Relaxed structures: P-3m1 La2O3(0001) on F-43m AlAs(110)

10 cells of La2O3(0001) on 6 of AlAs(110), with [1-100] along [1-1-2]; the film is strained by +2.1% and +0.1% in the plane and −1.3% along its normal. The learned potential PET-MAD placed the film on the substrate, for up to three pairs of terminations. DFT then relaxed up to 6 Å on each side of the interface, with the rest of the substrate held and the rest of the film rigid, and the same atoms of each slab alone.

The interface (54 Al, 54 As, 60 La and 90 O atoms), relaxed in r2SCAN+rVV10:
258
Lattice="4.0073 5.6672 0 -16.0292 11.3344 0 0 0 48" pbc="T T F"
As -2.008 4.08 6.681
As 2 4.08 6.681
As -10.022 9.747 6.681
As -6.015 9.747 6.681
As -2.008 9.747 6.681
As -10.022 15.415 6.681
Al -4.011 5.238 7.361
Al -0.003 5.238 7.361
Al -12.025 10.905 7.361
Al -8.018 10.905 7.361
Al -4.011 10.905 7.361
Al -12.025 16.573 7.361
Al -2.003 2.849 8.803
Al 2.004 2.849 8.803
Al -10.018 8.516 8.803
Al -6.01 8.516 8.803
Al -2.003 8.516 8.803
Al -10.018 14.183 8.803
As -0.001 1.425 8.916
As -8.015 7.093 8.916
As -4.008 7.093 8.916
As -0.001 7.093 8.916
As -12.023 12.76 8.916
As -8.015 12.76 8.916
As -2.003 4.222 10.88
As 2.005 4.222 10.88
Al -4.006 5.652 10.919
Al 0.001 5.652 10.919
As -10.017 9.889 10.88
As -6.01 9.889 10.88
As -2.003 9.889 10.88
Al -12.02 11.32 10.919
Al -8.013 11.32 10.919
Al -4.006 11.32 10.919
As -10.017 15.556 10.88
Al -12.02 16.987 10.919
As 0 1.417 12.902
Al -2.004 2.834 12.902
Al 2.004 2.834 12.902
As -8.015 7.084 12.902
As -4.007 7.084 12.902
As 0 7.084 12.902
Al -10.018 8.501 12.902
Al -6.011 8.501 12.902
Al -2.004 8.501 12.902
As -12.022 12.751 12.902
As -8.015 12.751 12.902
Al -10.018 14.168 12.902
Al 0 0 14.906
As -6.011 4.25 14.906
As -2.004 4.25 14.906
As 2.004 4.25 14.906
Al -8.015 5.667 14.906
Al -4.007 5.667 14.906
Al 0 5.667 14.906
As -14.026 9.918 14.906
As -10.018 9.918 14.906
As -6.011 9.918 14.906
Al -12.022 11.334 14.906
Al -8.015 11.334 14.906
As 0 1.417 16.91
Al -2.004 2.834 16.91
Al 2.004 2.834 16.91
As -8.015 7.084 16.91
As -4.007 7.084 16.91
As 0 7.084 16.91
Al -10.018 8.501 16.91
Al -6.011 8.501 16.91
Al -2.004 8.501 16.91
As -12.022 12.751 16.91
As -8.015 12.751 16.91
Al -10.018 14.168 16.91
As 1.965 4.184 18.921
As -2.028 4.254 18.916
Al -4.05 5.648 18.901
Al 0 5.635 18.881
Al 3.957 5.613 18.86
As -14.033 9.932 18.898
As -9.973 9.925 18.938
As -2.035 9.887 18.921
As -5.981 9.973 18.907
Al -11.996 11.316 18.899
Al -7.992 11.385 18.941
Al -7.992 5.732 18.96
Al -2.034 8.354 20.844
As -0.122 1.318 20.859
Al -2.026 2.858 20.932
As -4.073 7.013 20.925
As 0.032 7.036 20.879
Al -5.932 8.629 20.947
As -12.018 12.743 20.881
As -7.99 12.894 20.902
Al -14.105 13.997 20.856
Al -10.058 14.226 20.922
As -7.928 7.197 20.975
Al -9.963 8.623 21.037
Al -4.159 5.456 22.848
Al 0.052 5.523 22.786
Al 3.626 5.482 22.771
Al -7.692 5.672 22.887
As -1.997 9.532 22.924
As -5.865 10.106 22.927
Al -12.07 11.371 22.901
Al -7.909 11.528 22.895
As -10.097 15.609 22.944
As 1.856 3.817 22.968
As -2.014 4.211 23.006
As -9.99 10.023 23.073
O -0.681 0.67 24.27
O -4.325 6.303 24.391
O 0.112 6.35 24.371
O -12.376 12.204 24.418
O -7.748 12.409 24.43
O -7.392 6.483 24.464
La -11.653 14.24 25.217
La -2.16 6.74 25.262
La -5.65 8.188 25.32
La -14.666 12.267 25.288
La -2.401 2.204 25.406
La -5.559 12.121 25.572
La -12.129 8.945 25.68
La -6.094 4.733 25.829
La 0.721 4.423 25.854
La -9.029 10.901 25.914
O -3.438 8.475 26.139
O -9.926 13.213 26.212
O -9.712 8.637 26.276
O -0.295 2.419 26.382
O -6.838 9.968 26.35
O -0.443 8.636 26.628
O -14.423 10.375 26.566
O -13.55 14.195 26.566
O -1.434 5.165 26.813
O -4.12 11.057 27.14
O 1.716 6.031 27.242
O -5.107 6.377 27.27
O -11.284 10.72 27.335
O -7.584 12.662 27.443
La -3.819 4.549 28.608
La -3.557 8.427 28.628
La -13.305 11.217 28.624
La -0.687 2.128 28.704
La -0.232 6.27 28.695
La -10.373 8.891 28.698
La -6.583 10.789 28.68
La -9.829 12.827 28.659
La -13.058 15.317 28.689
La -7.005 6.665 28.769
O 0.666 4.062 29.227
O -2.894 2.471 29.34
O -6.088 4.518 29.296
O -2.552 6.423 29.313
O -5.721 8.636 29.316
O -8.901 10.751 29.252
O -15.698 11.47 29.294
O -12.14 13.211 29.273
O -9.276 6.919 29.417
O -12.666 9.124 29.351
O -0.632 2.203 31.142
O -3.838 4.47 31.142
O -0.232 6.17 31.142
O -7.044 6.737 31.142
O -3.437 8.437 31.142
O -10.25 9.003 31.142
O -6.643 10.704 31.142
O -13.456 11.27 31.142
O -9.849 12.97 31.142
O -13.055 15.237 31.142
La -2.917 2.372 31.782
La 0.69 4.072 31.782
La -6.123 4.639 31.782
La -2.516 6.339 31.782
La -9.329 6.906 31.782
La -5.722 8.606 31.782
La -12.534 9.172 31.782
La -8.928 10.873 31.782
La -15.74 11.439 31.782
La -12.134 13.139 31.782
O -1.567 4.277 33.251
O 2.04 5.977 33.251
O -4.773 6.543 33.251
O -1.166 8.244 33.251
O -7.979 8.81 33.251
O -4.372 10.51 33.251
O -11.184 11.077 33.251
O -7.578 12.777 33.251
O -14.39 13.344 33.251
O -10.784 15.044 33.251
La -0.627 2.208 34.717
La -3.833 4.475 34.717
La -0.227 6.175 34.717
La -7.039 6.742 34.717
La -3.433 8.442 34.717
La -10.245 9.009 34.717
La -6.638 10.709 34.717
La -13.451 11.276 34.717
La -9.844 12.976 34.717
La -13.05 15.243 34.717
O -2.91 2.38 35.359
O 0.696 4.081 35.359
O -6.116 4.647 35.359
O -2.51 6.347 35.359
O -9.322 6.914 35.359
O -5.715 8.614 35.359
O -12.528 9.181 35.359
O -8.921 10.881 35.359
O -15.734 11.448 35.359
O -12.127 13.148 35.359
O -0.624 2.213 37.123
O -3.83 4.479 37.123
O -0.223 6.18 37.123
O -7.035 6.746 37.123
O -3.429 8.447 37.123
O -10.241 9.013 37.123
O -6.635 10.713 37.123
O -13.447 11.28 37.123
O -9.841 12.98 37.123
O -13.046 15.247 37.123
La -2.907 2.388 37.779
La 0.699 4.088 37.779
La -6.113 4.655 37.779
La -2.507 6.355 37.779
La -9.319 6.922 37.779
La -5.712 8.622 37.779
La -12.525 9.188 37.779
La -8.918 10.889 37.779
La -15.731 11.455 37.779
La -12.124 13.156 37.779
O -1.553 4.297 39.248
O 2.054 5.998 39.248
O -4.759 6.564 39.248
O -1.152 8.264 39.248
O -7.964 8.831 39.248
O -4.358 10.531 39.248
O -11.17 11.098 39.248
O -7.564 12.798 39.248
O -14.376 13.365 39.248
O -10.769 15.065 39.248
La -0.588 2.269 40.765
La -3.794 4.536 40.765
La -0.188 6.236 40.765
La -7 6.803 40.765
La -3.393 8.503 40.765
La -10.206 9.07 40.765
La -6.599 10.77 40.765
La -13.412 11.336 40.765
La -9.805 13.037 40.765
La -13.011 15.303 40.765
O -2.869 2.442 41.367
O 0.738 4.143 41.367
O -6.075 4.709 41.367
O -2.468 6.41 41.367
O -9.281 6.976 41.367
O -5.674 8.676 41.367
O -12.486 9.243 41.367
O -8.88 10.943 41.367
O -15.692 11.51 41.367
O -12.086 13.21 41.367

The strained slab of P-3m1 La2O3(0001) alone (60 La and 90 O atoms), relaxed in r2SCAN+rVV10:
150
Lattice="4.0073 5.6672 0 -16.0292 11.3344 0 0 0 30.24" pbc="T T F"
O -3.892 4.394 7.116
O -7.1 6.661 7.101
O -10.312 8.932 7.143
O -9.902 12.891 7.122
O -13.117 15.164 7.103
O -0.688 2.126 7.164
O -0.295 6.097 7.172
O -3.499 8.357 7.196
O -6.702 10.621 7.196
O -13.519 11.19 7.215
La -2.977 2.315 7.73
La 0.648 3.997 7.726
La -6.172 4.58 7.723
La -2.576 6.251 7.735
La -9.365 6.839 7.725
La -5.793 8.513 7.734
La -12.586 9.082 7.73
La -8.997 10.806 7.727
La -15.817 11.355 7.731
La -12.182 13.086 7.724
O -1.639 4.229 9.213
O 2.018 5.904 9.209
O -4.847 6.463 9.194
O -1.173 8.228 9.231
O -8.027 8.711 9.2
O -4.38 10.514 9.232
O -11.186 11.046 9.224
O -7.635 12.76 9.218
O -14.413 13.352 9.226
O -10.87 14.951 9.196
La -0.648 2.183 10.672
La -3.861 4.439 10.675
La -0.253 6.152 10.672
La -7.07 6.707 10.676
La -3.449 8.427 10.67
La -10.273 8.982 10.673
La -6.654 10.688 10.67
La -13.468 11.26 10.669
La -9.87 12.943 10.674
La -13.079 15.211 10.675
O -2.928 2.344 11.317
O 0.66 4.059 11.318
O -6.141 4.614 11.329
O -2.535 6.33 11.303
O -9.358 6.888 11.323
O -5.732 8.595 11.299
O -12.558 9.165 11.306
O -8.934 10.847 11.311
O -15.746 11.426 11.303
O -12.153 13.112 11.325
O -0.646 2.189 13.1
O -3.852 4.456 13.1
O -0.246 6.156 13.1
O -7.058 6.723 13.1
O -3.451 8.423 13.1
O -10.264 8.99 13.1
O -6.657 10.69 13.1
O -13.47 11.257 13.1
O -9.863 12.957 13.1
O -13.069 15.224 13.1
La -2.931 2.358 13.739
La 0.676 4.058 13.739
La -6.137 4.625 13.739
La -2.53 6.325 13.739
La -9.343 6.892 13.739
La -5.736 8.592 13.739
La -12.549 9.159 13.739
La -8.942 10.859 13.739
La -15.754 11.425 13.739
La -12.148 13.126 13.739
O -1.581 4.263 15.208
O 2.026 5.963 15.208
O -4.787 6.53 15.208
O -1.18 8.23 15.208
O -7.993 8.797 15.208
O -4.386 10.497 15.208
O -11.199 11.063 15.208
O -7.592 12.764 15.208
O -14.404 13.33 15.208
O -10.798 15.03 15.208
La -0.642 2.194 16.675
La -3.847 4.461 16.675
La -0.241 6.161 16.675
La -7.053 6.728 16.675
La -3.447 8.428 16.675
La -10.259 8.995 16.675
La -6.653 10.695 16.675
La -13.465 11.262 16.675
La -9.858 12.962 16.675
La -13.064 15.229 16.675
O -2.924 2.367 17.316
O 0.682 4.067 17.316
O -6.13 4.634 17.316
O -2.524 6.334 17.316
O -9.336 6.9 17.316
O -5.73 8.601 17.316
O -12.542 9.167 17.316
O -8.935 10.867 17.316
O -15.748 11.434 17.316
O -12.141 13.134 17.316
O -0.638 2.199 19.08
O -3.844 4.466 19.08
O -0.237 6.166 19.08
O -7.05 6.733 19.08
O -3.443 8.433 19.08
O -10.255 9 19.08
O -6.649 10.7 19.08
O -13.461 11.266 19.08
O -9.855 12.967 19.08
O -13.061 15.233 19.08
La -2.921 2.374 19.737
La 0.685 4.074 19.737
La -6.127 4.641 19.737
La -2.521 6.341 19.737
La -9.333 6.908 19.737
La -5.726 8.608 19.737
La -12.539 9.175 19.737
La -8.932 10.875 19.737
La -15.745 11.442 19.737
La -12.138 13.142 19.737
O -1.567 4.284 21.205
O 2.04 5.984 21.205
O -4.773 6.551 21.205
O -1.166 8.251 21.205
O -7.978 8.818 21.205
O -4.372 10.518 21.205
O -11.184 11.084 21.205
O -7.578 12.785 21.205
O -14.39 13.351 21.205
O -10.784 15.051 21.205
La -0.602 2.255 22.723
La -3.808 4.522 22.723
La -0.202 6.222 22.723
La -7.014 6.789 22.723
La -3.407 8.489 22.723
La -10.22 9.056 22.723
La -6.613 10.756 22.723
La -13.426 11.323 22.723
La -9.819 13.023 22.723
La -13.025 15.29 22.723
O -2.883 2.429 23.324
O 0.724 4.129 23.324
O -6.089 4.696 23.324
O -2.482 6.396 23.324
O -9.295 6.963 23.324
O -5.688 8.663 23.324
O -12.501 9.229 23.324
O -8.894 10.93 23.324
O -15.706 11.496 23.324
O -12.1 13.196 23.324
